Relaxed surfaces of Li3As4O12 (P-1)

Miller indices refer to the conventional cell with roughly a = 4.8 Å, b = 4.8 Å, c = 18.2 Å, alpha = 93.5°, beta = 83.1°, gamma = 120.0°. A slab's termination, or an adsorbate's site, needn't be the most stable one. Unless it was free, the lattice is the bulk crystal's, which may come from another functional.

A (001) slab (8 As, 6 Li and 24 O atoms, net moment 2 μB), relaxed in r2SCAN+rVV10 with the first 18 atoms held:
38
Lattice="4.819 0 0 -2.4048 4.1773 0 0 0 30.112" pbc="T T F"
O 2.845 1.23 11.69
O 0.688 2.837 11.688
O -1.661 3.904 11.689
As 2.23 2.657 12.638
As -0.179 4.05 12.797
O 1.612 1.3 13.746
O -1.106 2.802 13.747
O 1.364 3.869 13.747
Li -0.182 1.264 14.608
Li 2.228 2.66 15.504
O 0.682 0.055 16.365
O 3.152 1.122 16.365
O 0.434 2.624 16.366
As -0.179 4.051 17.315
As -0.184 1.267 17.474
O 3.707 0.019 18.423
O 1.358 1.087 18.424
O -0.799 2.694 18.422
O 3.24 1.45 6.904
O 0.83 2.506 7.018
O -1.856 4.019 7.032
As -0.004 1.278 7.972
As 2.303 2.726 8.069
O -0.965 2.473 9.034
O 1.459 1.426 9.066
O 1.686 4.128 9.064
Li -0.1 4.045 9.91
Li -0.195 1.267 10.839
Li 2.241 2.656 19.273
Li -0.258 4.057 20.202
O 0.587 2.498 21.046
O -2.045 3.973 21.048
O 3.011 1.451 21.078
As -0.256 1.198 22.043
As 2.05 2.646 22.14
O 1.216 1.418 23.094
O 1.497 4.082 23.08
O -1.194 2.474 23.208

A (001) slab (16 As, 12 Li and 48 O atoms, net moment 4 μB), relaxed in r2SCAN+rVV10 with the first 40 atoms held:
76
Lattice="4.819 0 0 -2.4048 4.1773 0 0 0 48.2736" pbc="T T F"
Li -0.182 1.264 14.608
Li 2.228 2.66 15.504
O 0.682 0.055 16.365
O 3.152 1.122 16.365
O 0.434 2.624 16.366
As -0.179 4.051 17.315
As -0.184 1.267 17.474
O 3.707 0.019 18.423
O 1.358 1.087 18.424
O -0.799 2.694 18.422
Li 2.235 2.657 19.27
Li -0.234 4.045 20.201
O -2.022 4.009 21.011
O 3.022 1.452 21.055
O 0.649 2.478 21.062
As -0.258 1.218 22.038
As 2.147 2.685 22.136
O 1.545 4.069 23.044
O 1.292 1.369 23.082
O -1.093 2.53 23.08
O 0.546 1.267 25.193
O 2.979 2.429 25.192
O 0.322 3.905 25.229
As 2.125 1.112 26.138
As -0.29 2.579 26.236
O 3.622 1.319 27.211
O 1.25 2.346 27.218
O -0.93 3.965 27.263
Li 2.101 3.93 28.072
Li 2.037 1.14 29.004
O 2.914 2.711 29.85
O 0.252 1.103 29.852
O 0.565 3.778 29.851
As -0.363 2.53 30.799
As 2.046 3.923 30.959
O 3.837 1.173 31.908
O 1.119 2.675 31.909
O -1.23 3.743 31.909
Li 2.044 1.137 32.77
Li -0.366 2.533 33.665
O 3.24 1.452 6.904
O 0.831 2.508 7.019
O -1.855 4.02 7.032
As -0.003 1.279 7.972
As 2.303 2.727 8.07
O -0.965 2.475 9.033
O 1.459 1.426 9.067
O 1.685 4.13 9.064
Li -0.1 4.046 9.91
Li -0.192 1.269 10.838
O 2.85 1.23 11.693
O 0.692 2.841 11.682
O -1.661 3.905 11.688
As 2.232 2.657 12.637
As -0.179 4.051 12.796
O 1.611 1.3 13.745
O -1.104 2.803 13.746
O 1.363 3.868 13.746
O 0.557 0.994 34.527
O 2.66 2.497 34.529
O 0.503 4.106 34.528
As 2.046 3.924 35.478
As 2.04 1.14 35.637
O 3.58 0.956 36.591
O 1.421 2.567 36.581
O -1.291 4.07 36.586
Li -0.356 2.528 37.435
Li 1.967 3.929 38.364
O 0.417 1.322 39.24
O 2.812 2.371 39.207
O 0.182 3.844 39.21
As 1.969 1.07 40.203
As -0.544 2.518 40.301
O -1.097 3.955 41.241
O 3.441 1.289 41.255
O 1.031 2.345 41.369
